Relaxed structures from a DFT study of interstitial B at the Σ5 (310)[001] symmetric tilt grain boundary in fluorite CoSi2

They can include metastable forms and reference structures, such as a clean host or a free molecule. Learned potentials proposed many of the starting structures, and made any amorphous part.

A periodic cell (BCo58Si116), relaxed in r2SCAN with the first 30 atoms held:
175
Lattice="10.6311 0 0 0 8.4046 0 0 0 24.8159" pbc="T T T"
Co 2.725 0.786 0.029
Si 3.656 7.072 0.006
Co 8.019 0.847 0.064
Si 0.061 6.964 0.959
Si 1.296 2.67 1.147
Si 9.299 2.707 1.142
Si 6.72 2.503 1.173
Si 3.938 2.69 1.153
Co 5.468 6.508 1.215
Co 7.831 4.404 1.833
Si 4.041 0.046 1.969
Si 6.635 0.032 1.978
Si 9.235 0.237 1.963
Si 1.421 0.259 1.953
Co 2.629 4.325 1.968
Co 8.079 4.057 22.852
Si 1.355 8.123 22.975
Si 9.35 8.109 22.986
Si 1.401 2.174 23.518
Si 9.254 2.189 23.509
Co 5.449 6.568 23.541
Si 6.733 2.352 23.583
Si 3.936 2.537 23.591
Co 0.077 6.292 23.7
Co 10.608 3.738 24.37
Si 6.377 4.64 24.621
Co 4.04 4.792 24.641
Si 8.87 5.306 24.746
Si 1.798 5.151 24.792
Si 7.248 7.15 24.793
Co 5.314 1.776 2.715
Co 10.606 1.854 2.8
Si 1.356 5.994 2.811
Si 9.257 6 2.773
Si 3.974 5.968 2.871
Si 6.678 6.006 3.001
Si 6.612 3.483 3.65
Si 9.235 3.532 3.61
Co 2.654 7.717 3.628
Si 1.337 3.509 3.658
Si 3.984 3.472 3.664
Co 8 7.726 3.667
Co 10.596 5.193 4.434
Si 1.312 0.988 4.487
Si 3.993 0.985 4.482
Si 6.625 0.981 4.493
Si 9.307 1.005 4.501
Co 5.303 5.147 4.556
Co 2.661 2.647 5.337
Co 7.948 2.667 5.316
Si 1.315 6.866 5.313
Si 3.975 6.86 5.331
Si 9.302 6.875 5.34
Si 6.636 6.873 5.362
Si 1.319 4.356 6.125
Si 9.287 4.353 6.142
Co 10.622 0.148 6.165
Co 5.302 0.153 6.175
Si 3.967 4.319 6.205
Si 6.642 4.334 6.217
Si 1.319 1.824 7.012
Si 6.638 1.826 7.047
Si 9.28 1.833 7.016
Co 2.638 6.02 7.012
Co 7.977 6.035 7.02
Si 3.965 1.815 7.056
Co 0.007 3.532 7.81
Si 1.318 7.71 7.816
Si 3.968 7.7 7.83
Si 6.634 7.708 7.849
Si 9.279 7.74 7.839
Co 5.308 3.505 7.912
Co 2.598 0.942 8.749
Si 1.298 5.226 8.676
Si 3.923 5.152 8.696
Si 6.694 5.152 8.69
Si 9.342 5.24 8.662
Co 7.959 0.976 8.763
Si 1.29 2.674 9.506
Si 3.916 2.69 9.508
Si 9.302 2.68 9.45
Co 5.304 6.803 9.522
Co 10.629 7.026 9.546
Si 6.639 2.732 9.647
Si 3.96 0.051 10.312
Si 6.595 0.081 10.333
Co 8.141 4.383 10.385
Co 2.548 4.334 10.457
Si 1.273 0.278 10.557
Si 9.279 0.274 10.553
Co 5.172 1.746 11.133
Si 3.913 6.049 11.127
Si 6.732 6.008 11.12
Si 1.356 6.184 11.102
Si 9.263 6.215 11.117
Co 10.546 2.098 11.292
Co 0.013 4.632 11.963
Si 4.146 3.549 12.15
Co 6.569 3.524 12.24
B 5.348 5.163 12.344
Si 3.358 1.161 12.382
Si 6.963 1.262 12.399
Si 1.736 3.063 12.37
Si 8.812 3.235 12.39
Co 2.613 7.474 12.482
Co 7.959 7.585 12.46
Si 10.545 1.426 13.365
Si 1.323 5.674 13.548
Si 9.353 5.725 13.549
Co 5.159 1.81 13.619
Si 3.921 5.895 13.649
Si 6.75 5.852 13.643
Co 2.777 4.003 14.254
Co 7.983 4.107 14.368
Si 9.216 8.14 14.388
Si 1.388 8.154 14.367
Si 3.994 8.341 14.407
Si 6.589 8.358 14.404
Si 1.364 2.396 15.179
Si 9.262 2.424 15.217
Co 0.022 6.541 15.218
Co 5.319 6.658 15.23
Si 6.632 2.446 15.272
Si 3.962 2.4 15.399
Co 7.977 0.703 16.046
Si 1.394 4.87 16.031
Co 2.619 0.675 16.069
Si 4.016 4.916 16.075
Si 6.635 4.926 16.094
Si 9.284 4.895 16.074
Co 0.028 3.209 16.842
Si 1.321 7.393 16.918
Si 6.652 7.442 16.945
Si 9.314 7.417 16.907
Co 5.32 3.246 16.98
Si 3.985 7.439 16.954
Si 9.309 1.544 17.733
Co 2.676 5.733 17.739
Si 1.327 1.533 17.753
Si 3.985 1.529 17.776
Si 6.65 1.544 17.757
Co 7.969 5.755 17.758
Si 9.305 4.04 18.539
Si 1.338 4.046 18.556
Si 3.985 4.069 18.637
Si 6.654 4.085 18.626
Co 0.006 8.263 18.579
Co 5.321 8.266 18.626
Co 2.654 2.366 19.434
Co 7.98 2.384 19.433
Si 1.347 6.577 19.431
Si 9.307 6.585 19.427
Si 3.986 6.581 19.473
Si 6.661 6.592 19.475
Si 9.305 0.698 20.228
Co 10.617 4.872 20.218
Si 1.354 0.665 20.251
Si 4.006 0.718 20.311
Si 6.643 0.721 20.292
Co 5.313 4.896 20.336
Si 1.278 3.158 21.068
Si 3.923 3.244 21.113
Si 6.695 3.244 21.12
Si 9.332 3.174 21.089
Co 2.671 7.439 21.179
Co 8.03 7.468 21.164
Si 1.319 5.743 21.85
Si 6.735 5.709 21.903
Si 9.333 5.726 21.916
Co -0.001 1.367 21.962
Co 5.316 1.629 22.04
Si 3.958 5.66 22.062
Co 2.455 4.04 22.779
Si 4.029 8.318 22.787
Si 6.657 8.321 22.756

A periodic cell (BCo58Si116), relaxed in r2SCAN with the first 30 atoms held:
175
Lattice="10.6311 0 0 0 8.4046 0 0 0 24.8159" pbc="T T T"
Co 2.725 0.786 0.029
Si 3.656 7.072 0.006
Co 8.019 0.847 0.064
Si 0.061 6.964 0.959
Si 1.296 2.67 1.147
Si 9.299 2.707 1.142
Si 6.72 2.503 1.173
Si 3.938 2.69 1.153
Co 5.468 6.508 1.215
Co 7.831 4.404 1.833
Si 4.041 0.046 1.969
Si 6.635 0.032 1.978
Si 9.235 0.237 1.963
Si 1.421 0.259 1.953
Co 2.629 4.325 1.968
Co 8.079 4.057 22.852
Si 1.355 8.123 22.975
Si 9.35 8.109 22.986
Si 1.401 2.174 23.518
Si 9.254 2.189 23.509
Co 5.449 6.568 23.541
Si 6.733 2.352 23.583
Si 3.936 2.537 23.591
Co 0.077 6.292 23.7
Co 10.608 3.738 24.37
Si 6.377 4.64 24.621
Co 4.04 4.792 24.641
Si 8.87 5.306 24.746
Si 1.798 5.151 24.792
Si 7.248 7.15 24.793
Co 5.319 1.773 2.716
Co 10.611 1.852 2.799
Si 1.363 5.994 2.808
Si 9.265 5.994 2.77
Si 3.981 5.962 2.868
Si 6.687 6.008 2.995
Si 6.625 3.474 3.649
Si 9.243 3.529 3.607
Co 2.665 7.715 3.623
Si 1.349 3.503 3.655
Si 3.994 3.469 3.659
Co 8.009 7.721 3.662
Co 10.608 5.184 4.431
Si 1.329 0.985 4.477
Si 4.015 0.972 4.488
Si 6.637 0.972 4.493
Si 9.319 0.995 4.497
Co 5.319 5.141 4.545
Co 2.678 2.638 5.33
Co 7.967 2.654 5.309
Si 1.334 6.854 5.3
Si 4 6.859 5.316
Si 9.314 6.864 5.328
Si 6.655 6.859 5.36
Co 0.011 0.136 6.147
Si 1.341 4.349 6.118
Si 9.305 4.34 6.14
Co 5.334 0.134 6.19
Si 4.001 4.298 6.196
Si 6.664 4.323 6.203
Si 1.339 1.814 6.999
Si 3.991 1.799 7.032
Si 6.685 1.797 7.047
Si 9.312 1.826 7.009
Co 2.676 6.006 6.983
Co 7.992 6.021 7.014
Co 0.033 3.529 7.809
Si 1.359 7.692 7.772
Si 4.013 7.663 7.836
Si 9.302 7.716 7.803
Co 5.354 3.479 7.898
Si 6.652 7.68 7.885
Si 1.319 5.245 8.65
Co 2.621 0.917 8.721
Si 6.73 5.136 8.692
Si 3.976 5.153 8.657
Si 9.385 5.256 8.651
Co 8.024 0.937 8.765
Si 9.366 2.639 9.469
Si 1.343 2.67 9.488
Si 3.935 2.662 9.466
Co 0.034 7.084 9.528
Si 6.742 2.722 9.596
Co 5.338 6.755 9.613
Si 4.031 0.078 10.24
Co 8.214 4.362 10.35
Si 6.693 0.016 10.371
Co 2.597 4.376 10.369
Si 1.336 0.299 10.602
Si 9.335 0.288 10.601
Co 5.283 1.738 11.068
Si 1.371 6.191 11.082
Si 9.295 6.208 11.093
Si 6.73 5.851 11.17
Si 3.883 6.095 11.189
Co 0.018 2.121 11.322
Si 4.418 3.772 11.737
Co 0.038 4.684 12.06
Co 6.633 3.583 12.215
Si 3.493 1.127 12.342
Si 1.85 3.207 12.291
Si 8.872 3.238 12.35
Si 7.03 1.278 12.398
Co 7.972 7.582 12.427
Co 2.571 7.554 12.488
B 3.578 2.908 13.348
Si 10.602 1.492 13.406
Co 5.216 1.72 13.62
Si 6.698 5.708 13.558
Si 1.261 5.823 13.594
Si 9.304 5.794 13.574
Si 3.843 5.88 13.602
Co 2.522 4.146 14.416
Co 8.017 4.07 14.356
Si 1.376 8.217 14.391
Si 9.181 8.214 14.366
Si 3.984 8.29 14.42
Si 6.59 8.313 14.376
Co 5.306 6.57 15.133
Si 1.296 2.411 15.302
Si 6.63 2.447 15.265
Si 9.251 2.411 15.265
Co 10.581 6.646 15.261
Si 3.917 2.462 15.354
Co 2.638 0.704 16.076
Co 7.933 0.703 16.061
Si 3.947 4.935 16.09
Si 6.643 4.917 16.069
Si 9.265 4.92 16.079
Si 1.27 4.954 16.133
Co 10.593 3.226 16.929
Co 5.292 3.27 16.937
Si 1.315 7.435 16.938
Si 3.992 7.43 16.922
Si 6.598 7.425 16.898
Si 9.263 7.446 16.944
Si 1.31 1.544 17.768
Si 3.983 1.546 17.776
Si 9.266 1.543 17.76
Si 6.616 1.562 17.757
Co 2.659 5.768 17.778
Co 7.932 5.766 17.759
Si 1.331 4.062 18.585
Si 3.973 4.082 18.631
Si 6.619 4.083 18.615
Si 9.251 4.067 18.579
Co 5.308 8.267 18.612
Co 10.617 8.275 18.597
Co 2.653 2.373 19.437
Co 7.944 2.389 19.447
Si 9.285 6.591 19.436
Si 1.323 6.595 19.453
Si 3.982 6.592 19.484
Si 6.642 6.599 19.477
Si 9.283 0.709 20.242
Co 10.602 4.882 20.234
Si 1.349 0.676 20.258
Si 3.999 0.722 20.307
Si 6.623 0.718 20.294
Co 5.303 4.9 20.339
Si 1.27 3.164 21.071
Si 3.918 3.249 21.115
Si 9.319 3.175 21.092
Si 6.677 3.251 21.129
Co 2.665 7.448 21.184
Co 8.013 7.472 21.168
Si 1.317 5.747 21.858
Si 6.728 5.71 21.902
Si 9.321 5.734 21.923
Co 10.627 1.368 21.965
Co 5.308 1.629 22.042
Si 3.951 5.667 22.062
Co 2.453 4.041 22.779
Si 4.026 8.319 22.79
Si 6.652 8.325 22.76

A slab (BCo58Si116, net moment 0.8 μB), relaxed in r2SCAN with the first 30 atoms held:
175
Lattice="10.6311 0 0 0 8.4046 0 0 0 37.41" pbc="T T F"
Co 8.067 4.074 16.045
Si 1.344 8.139 16.164
Si 9.346 8.125 16.172
Si 1.404 2.187 16.713
Si 9.239 2.201 16.705
Co 5.44 6.574 16.734
Si 6.723 2.365 16.77
Si 3.931 2.54 16.78
Co 0.066 6.302 16.896
Co 10.599 3.744 17.556
Si 6.369 4.648 17.812
Co 4.032 4.795 17.834
Si 8.862 5.316 17.937
Co 2.718 0.79 18.036
Si 1.79 5.16 17.973
Si 3.649 7.077 18.015
Si 7.239 7.159 17.986
Co 8.003 0.861 18.071
Si 0.05 6.97 18.975
Si 9.291 2.719 19.149
Si 6.713 2.516 19.182
Si 1.285 2.681 19.154
Si 3.923 2.696 19.159
Co 5.461 6.512 19.225
Co 7.825 4.416 19.842
Si 6.624 0.042 19.986
Si 4.031 0.055 19.976
Si 9.226 0.244 19.969
Si 1.411 0.268 19.961
Co 2.617 4.339 19.97
Si 10.623 1.451 6.503
Co 5.287 1.533 6.809
Si 9.371 5.75 6.824
Si 1.227 5.724 6.863
Si 3.936 5.68 6.882
Co 2.613 4.083 7.545
Co 7.977 4.1 7.561
Si 1.392 8.197 7.587
Si 9.22 8.179 7.566
Si 3.965 8.306 7.597
Si 6.633 8.349 7.654
Co 5.323 6.604 8.299
Si 1.301 2.383 8.418
Si 3.968 2.435 8.4
Si 6.642 2.421 8.401
Si 9.284 2.43 8.397
Co -0.001 6.636 8.541
Si 3.979 4.898 9.248
Si 6.645 4.932 9.205
Si 9.268 4.924 9.246
Co 2.662 0.712 9.265
Co 7.988 0.727 9.275
Si 1.341 4.91 9.271
Co 5.308 3.253 10.104
Co 10.616 3.25 10.077
Si 4.024 7.426 10.056
Si 6.633 7.428 10.064
Si 1.349 7.46 10.143
Si 9.289 7.467 10.154
Si 1.318 1.562 10.93
Si 3.994 1.557 10.922
Si 6.642 1.575 10.928
Si 9.314 1.562 10.945
Co 2.695 5.77 10.935
Co 7.941 5.765 10.936
Si 1.345 4.071 11.759
Si 3.99 4.077 11.795
Si 6.628 4.087 11.775
Si 9.278 4.07 11.752
Co 0.015 8.284 11.821
Co 5.321 8.269 11.762
Co 2.665 2.381 12.606
Co 7.961 2.401 12.62
Si 1.354 6.593 12.634
Si 9.294 6.599 12.62
Si 3.992 6.599 12.668
Si 6.652 6.604 12.656
Si 9.287 0.722 13.434
Co 10.615 4.896 13.412
Si 1.37 0.692 13.461
Si 4.014 0.725 13.472
Si 6.625 0.729 13.463
Co 5.31 4.905 13.507
Si 1.278 3.176 14.248
Si 9.322 3.198 14.279
Si 3.928 3.255 14.292
Si 6.683 3.259 14.304
Co 8.012 7.484 14.347
Co 2.679 7.458 14.373
Si 6.72 5.722 15.085
Si 9.321 5.746 15.105
Si 1.323 5.762 15.054
Co 10.623 1.396 15.156
Co 5.31 1.634 15.222
Si 3.959 5.67 15.24
Si 6.65 8.329 15.946
Co 2.46 4.046 15.96
Si 4.025 8.332 15.982
Co 5.305 1.787 20.726
Co 10.595 1.866 20.807
Si 1.343 6.004 20.831
Si 9.251 6.01 20.797
Si 3.961 5.982 20.881
Si 6.671 6.019 21.013
Si 9.227 3.545 21.625
Co 2.646 7.725 21.647
Si 1.32 3.53 21.66
Si 3.979 3.49 21.663
Si 6.601 3.498 21.66
Co 7.989 7.737 21.681
Si 1.306 1.002 22.489
Si 3.986 0.996 22.503
Si 6.613 0.992 22.512
Si 9.288 1.024 22.503
Co 10.586 5.202 22.467
Co 5.29 5.165 22.566
Co 2.648 2.677 23.324
Co 7.936 2.687 23.327
Si 1.32 6.867 23.341
Si 3.958 6.872 23.362
Si 6.621 6.889 23.38
Si 9.278 6.875 23.364
Co 5.293 0.156 24.203
Co 10.607 0.158 24.155
Si 3.953 4.338 24.209
Si 6.625 4.343 24.228
Si 1.304 4.366 24.168
Si 9.283 4.356 24.184
Si 1.296 1.844 24.967
Si 9.274 1.845 25.011
Si 3.982 1.859 25.023
Co 7.936 6.035 25.044
Si 6.614 1.855 25.05
Co 2.646 6.018 25.073
Si 1.341 7.75 25.8
Si 9.242 7.753 25.821
Co 0.006 3.51 25.88
Co 5.285 3.565 25.924
Si 3.97 7.724 25.895
Si 6.586 7.699 25.926
Co 2.61 1.032 26.662
Co 7.94 0.999 26.721
Si 9.294 5.196 26.675
Si 1.317 5.189 26.756
Si 3.898 5.179 26.794
Si 6.671 5.194 26.763
Co 10.623 6.943 27.401
Si 9.313 2.64 27.522
Si 3.926 2.691 27.524
Si 1.298 2.677 27.576
Si 6.652 2.732 27.61
Co 5.239 6.823 27.67
Si 1.235 0.205 28.31
Si 6.65 0.106 28.404
Si 9.248 0.145 28.422
Si 3.899 0.201 28.361
Co 8.123 4.355 28.432
Co 2.545 4.346 28.662
Si 9.391 6.138 29.046
Co 5.276 1.762 29.082
Si 1.225 6.161 29.201
Co 10.575 1.832 29.276
Si 6.471 5.787 29.256
Si 3.764 6.211 29.256
Si 4.306 3.665 29.925
Co 2.513 7.899 30.001
Si 8.731 2.844 30.096
Co 10.567 4.305 30.061
Co 7.876 7.49 30.104
Si 1.77 2.783 30.154
Co 6.547 3.622 30.223
Si 6.939 1.214 30.741
Si 3.605 1.279 30.913
Si 8.207 5.164 30.886
B 5.287 2.263 31.087

A slab (BCo58Si116, net moment 0.4 μB), relaxed in r2SCAN with the first 30 atoms held:
175
Lattice="10.6311 0 0 0 8.4046 0 0 0 37.41" pbc="T T F"
Co 8.067 4.074 16.045
Si 1.344 8.139 16.164
Si 9.346 8.125 16.172
Si 1.404 2.187 16.713
Si 9.239 2.201 16.705
Co 5.44 6.574 16.734
Si 6.723 2.365 16.77
Si 3.931 2.54 16.78
Co 0.066 6.302 16.896
Co 10.599 3.744 17.556
Si 6.369 4.648 17.812
Co 4.032 4.795 17.834
Si 8.862 5.316 17.937
Co 2.718 0.79 18.036
Si 1.79 5.16 17.973
Si 3.649 7.077 18.015
Si 7.239 7.159 17.986
Co 8.003 0.861 18.071
Si 0.05 6.97 18.975
Si 9.291 2.719 19.149
Si 6.713 2.516 19.182
Si 1.285 2.681 19.154
Si 3.923 2.696 19.159
Co 5.461 6.512 19.225
Co 7.825 4.416 19.842
Si 6.624 0.042 19.986
Si 4.031 0.055 19.976
Si 9.226 0.244 19.969
Si 1.411 0.268 19.961
Co 2.617 4.339 19.97
Si 10.623 1.451 6.503
Co 5.287 1.533 6.808
Si 9.371 5.75 6.824
Si 1.227 5.724 6.863
Si 3.936 5.68 6.882
Co 2.613 4.083 7.545
Co 7.977 4.1 7.561
Si 1.393 8.197 7.587
Si 9.219 8.179 7.566
Si 3.965 8.306 7.597
Si 6.633 8.349 7.654
Co 5.323 6.604 8.299
Si 1.3 2.383 8.418
Si 3.968 2.435 8.399
Si 6.643 2.422 8.401
Si 9.284 2.43 8.398
Co -0.001 6.637 8.54
Si 3.979 4.898 9.248
Si 6.645 4.932 9.205
Si 9.268 4.924 9.246
Co 2.662 0.712 9.265
Co 7.988 0.727 9.275
Si 1.341 4.91 9.271
Co 5.308 3.253 10.104
Co 10.616 3.251 10.077
Si 4.024 7.426 10.056
Si 6.633 7.428 10.064
Si 1.349 7.46 10.143
Si 9.289 7.467 10.154
Si 1.318 1.562 10.93
Si 3.994 1.557 10.922
Si 6.642 1.575 10.928
Si 9.314 1.562 10.945
Co 2.695 5.77 10.935
Co 7.941 5.765 10.936
Si 1.345 4.071 11.759
Si 3.99 4.078 11.795
Si 6.628 4.087 11.775
Si 9.277 4.071 11.752
Co 0.015 8.284 11.821
Co 5.321 8.269 11.762
Co 2.665 2.381 12.606
Co 7.961 2.402 12.62
Si 1.354 6.593 12.634
Si 9.294 6.599 12.62
Si 3.992 6.599 12.668
Si 6.652 6.604 12.656
Si 9.287 0.722 13.434
Co 10.615 4.896 13.412
Si 1.37 0.693 13.461
Si 4.014 0.725 13.472
Si 6.625 0.729 13.463
Co 5.31 4.905 13.506
Si 1.278 3.176 14.248
Si 9.322 3.198 14.279
Si 3.928 3.255 14.291
Si 6.683 3.259 14.304
Co 8.012 7.484 14.347
Co 2.679 7.458 14.373
Si 6.72 5.722 15.085
Si 9.32 5.747 15.105
Si 1.323 5.762 15.054
Co 10.624 1.396 15.156
Co 5.31 1.634 15.222
Si 3.96 5.67 15.24
Si 6.65 8.329 15.946
Co 2.46 4.046 15.96
Si 4.025 8.332 15.982
Co 5.304 1.787 20.724
Co 10.596 1.865 20.807
Si 1.345 6.004 20.83
Si 9.249 6.01 20.797
Si 3.963 5.981 20.883
Si 6.67 6.017 21.016
Si 9.228 3.543 21.624
Co 2.646 7.728 21.644
Si 1.324 3.528 21.665
Si 3.978 3.489 21.668
Si 6.601 3.496 21.66
Co 7.99 7.739 21.68
Si 1.31 1.007 22.494
Si 3.984 0.997 22.501
Si 6.614 0.994 22.508
Si 9.291 1.024 22.509
Co 10.589 5.203 22.464
Co 5.291 5.16 22.57
Co 2.654 2.675 23.332
Co 7.935 2.688 23.325
Si 1.315 6.87 23.336
Si 3.963 6.872 23.354
Si 6.624 6.886 23.378
Si 9.285 6.881 23.363
Co 5.293 0.159 24.196
Co 10.616 0.162 24.161
Si 3.967 4.33 24.235
Si 6.614 4.335 24.242
Si 1.304 4.362 24.167
Si 9.282 4.355 24.172
Si 1.31 1.845 24.995
Si 6.615 1.849 25.04
Si 9.271 1.842 25.011
Si 3.977 1.851 25.039
Co 2.644 6.024 25.046
Co 7.945 6.027 25.033
Si 1.349 7.75 25.802
Si 9.237 7.756 25.818
Co 10.619 3.515 25.869
Si 3.972 7.72 25.884
Si 6.604 7.705 25.899
Co 5.298 3.525 25.965
Co 2.631 1.025 26.707
Co 7.928 1.006 26.724
Si 1.297 5.228 26.719
Si 9.305 5.224 26.679
Si 3.906 5.181 26.765
Si 6.69 5.179 26.751
Co 10.616 7.001 27.437
Si 9.295 2.654 27.521
Si 1.283 2.68 27.552
Si 3.94 2.677 27.585
Co 5.277 6.819 27.606
Si 6.64 2.71 27.658
Si 1.247 0.196 28.336
Si 6.618 0.116 28.394
Si 3.97 0.166 28.371
Co 8.13 4.379 28.448
Si 9.239 0.214 28.457
Co 2.538 4.354 28.508
Si 9.381 6.184 29.046
Si 6.548 5.91 29.225
Si 3.852 6.121 29.247
Si 1.26 6.157 29.186
Co 5.268 1.784 29.312
Co 10.594 1.892 29.358
Si 4.197 3.644 29.971
Co 2.556 7.819 29.991
Si 8.748 2.928 30.143
Co 10.521 4.392 30.058
Co 7.898 7.562 30.072
B 1.558 1.045 30.228
Si 1.752 3.062 30.213
Co 6.562 3.633 30.202
Si 7.006 1.183 30.64
Si 3.524 1.303 30.768
Si 8.21 5.26 30.921

A slab (BCo58Si116, net moment 1 μB), relaxed in r2SCAN with the first 30 atoms held:
175
Lattice="10.6311 0 0 0 8.4046 0 0 0 37.41" pbc="T T F"
Co 8.067 4.074 16.045
Si 1.344 8.139 16.164
Si 9.346 8.125 16.172
Si 1.404 2.187 16.713
Si 9.239 2.201 16.705
Co 5.44 6.574 16.734
Si 6.723 2.365 16.77
Si 3.931 2.54 16.78
Co 0.066 6.302 16.896
Co 10.599 3.744 17.556
Si 6.369 4.648 17.812
Co 4.032 4.795 17.834
Si 8.862 5.316 17.937
Co 2.718 0.79 18.036
Si 1.79 5.16 17.973
Si 3.649 7.077 18.015
Si 7.239 7.159 17.986
Co 8.003 0.861 18.071
Si 0.05 6.97 18.975
Si 9.291 2.719 19.149
Si 6.713 2.516 19.182
Si 1.285 2.681 19.154
Si 3.923 2.696 19.159
Co 5.461 6.512 19.225
Co 7.825 4.416 19.842
Si 6.624 0.042 19.986
Si 4.031 0.055 19.976
Si 9.226 0.244 19.969
Si 1.411 0.268 19.961
Co 2.617 4.339 19.97
Si 10.623 1.451 6.503
Co 5.287 1.533 6.807
Si 9.37 5.75 6.824
Si 1.227 5.724 6.862
Si 3.935 5.681 6.882
Co 2.613 4.083 7.545
Co 7.977 4.099 7.561
Si 1.393 8.197 7.587
Si 9.219 8.179 7.566
Si 3.966 8.306 7.597
Si 6.633 8.349 7.655
Co 5.323 6.604 8.299
Si 1.301 2.383 8.418
Si 3.968 2.435 8.399
Si 6.642 2.421 8.401
Si 9.284 2.429 8.398
Co -0.001 6.636 8.54
Si 3.979 4.898 9.248
Si 6.645 4.932 9.205
Si 9.268 4.924 9.246
Co 2.662 0.712 9.265
Co 7.988 0.727 9.275
Si 1.341 4.91 9.271
Co 5.308 3.253 10.104
Co 10.616 3.251 10.077
Si 4.024 7.426 10.056
Si 6.633 7.428 10.065
Si 1.349 7.46 10.143
Si 9.289 7.467 10.153
Si 1.318 1.561 10.93
Si 3.994 1.557 10.922
Si 6.642 1.575 10.928
Si 9.314 1.562 10.945
Co 2.695 5.77 10.935
Co 7.941 5.765 10.936
Si 1.345 4.071 11.759
Si 3.99 4.077 11.795
Si 6.628 4.087 11.775
Si 9.277 4.07 11.752
Co 0.015 8.284 11.82
Co 5.321 8.269 11.762
Co 2.665 2.381 12.606
Co 7.961 2.401 12.62
Si 1.354 6.592 12.634
Si 9.294 6.599 12.62
Si 3.992 6.599 12.668
Si 6.652 6.604 12.656
Si 9.287 0.722 13.433
Co 10.615 4.896 13.412
Si 1.37 0.692 13.461
Si 4.014 0.725 13.472
Si 6.625 0.729 13.463
Co 5.31 4.905 13.507
Si 1.278 3.175 14.248
Si 9.322 3.198 14.279
Si 3.928 3.255 14.291
Si 6.683 3.259 14.304
Co 8.012 7.484 14.347
Co 2.679 7.458 14.372
Si 6.72 5.722 15.085
Si 9.321 5.746 15.105
Si 1.323 5.762 15.054
Co 10.624 1.396 15.156
Co 5.31 1.634 15.222
Si 3.959 5.67 15.24
Si 6.65 8.329 15.946
Co 2.46 4.046 15.96
Si 4.025 8.331 15.982
Co 5.303 1.789 20.725
Co 10.597 1.864 20.808
Si 1.343 6.003 20.834
Si 9.249 6.011 20.797
Si 3.963 5.981 20.881
Si 6.67 6.018 21.016
Si 9.23 3.544 21.622
Co 2.644 7.731 21.639
Si 1.32 3.53 21.666
Si 3.975 3.489 21.671
Si 6.602 3.497 21.659
Co 7.992 7.736 21.683
Si 1.305 1.004 22.5
Si 3.98 1.002 22.501
Si 6.615 0.992 22.507
Si 9.294 1.021 22.511
Co 10.583 5.202 22.468
Co 5.293 5.162 22.57
Co 2.643 2.676 23.337
Co 7.942 2.687 23.317
Si 1.302 6.881 23.327
Si 3.967 6.879 23.34
Si 6.63 6.883 23.386
Si 9.276 6.875 23.375
Co 5.293 0.158 24.191
Co 10.605 0.159 24.172
Si 3.969 4.327 24.229
Si 6.629 4.341 24.232
Si 1.293 4.364 24.179
Si 9.279 4.357 24.181
Si 3.971 1.846 25.035
Si 6.63 1.837 25.031
Si 9.263 1.843 25.023
Si 1.291 1.85 25.001
Co 2.639 6.041 25.011
Co 7.944 6.028 25.065
Si 1.333 7.739 25.829
Si 9.249 7.751 25.834
Co 5.332 3.51 25.938
Co 10.598 3.519 25.892
Si 3.955 7.736 25.868
Si 6.601 7.717 25.901
Co 2.605 1.026 26.702
Co 7.929 1.01 26.738
Si 1.3 5.225 26.699
Si 3.958 5.211 26.678
Si 9.278 5.203 26.724
Si 6.658 5.194 26.778
Si 3.974 2.659 27.544
Co 10.626 6.962 27.48
Si 1.275 2.678 27.585
Si 9.283 2.682 27.553
Co 5.247 6.88 27.606
Si 6.613 2.692 27.685
Co 2.657 4.377 28.339
Si 1.248 0.239 28.401
Si 3.888 0.168 28.377
Si 6.579 0.16 28.406
Si 9.279 0.162 28.379
Co 8.053 4.359 28.505
Si 9.326 6.18 29.073
Si 6.471 5.947 29.249
Si 1.22 5.977 29.241
Si 3.802 6.136 29.198
Co 5.17 1.768 29.359
Co 10.48 1.893 29.398
Si 4.103 3.656 29.91
Si 1.573 3.308 30.036
Co 2.508 7.756 30.035
Co 7.929 7.668 30.059
Si 8.581 2.94 30.218
Co 10.24 4.446 30.237
B 8.917 0.93 30.291
Co 6.414 3.713 30.265
Si 3.257 1.373 30.605
Si 6.914 1.236 30.733
Si 8.044 5.366 30.967
